Relaxed crystal structures

PbSn4Te5 (R-3m), relaxed in r2SCAN+rVV10:
{"group": "R-3m", "cell": {"a": 4.497, "c": 55.169}, "sites": [["Pb", "3a", 0, 0, 0], ["Sn", "6c", 0, 0, 0.1996], ["Sn", "6c", 0, 0, 0.4011], ["Te", "3b", 0, 0, 0.5], ["Te", "6c", 0, 0, 0.1008], ["Te", "6c", 0, 0, 0.2983]]}
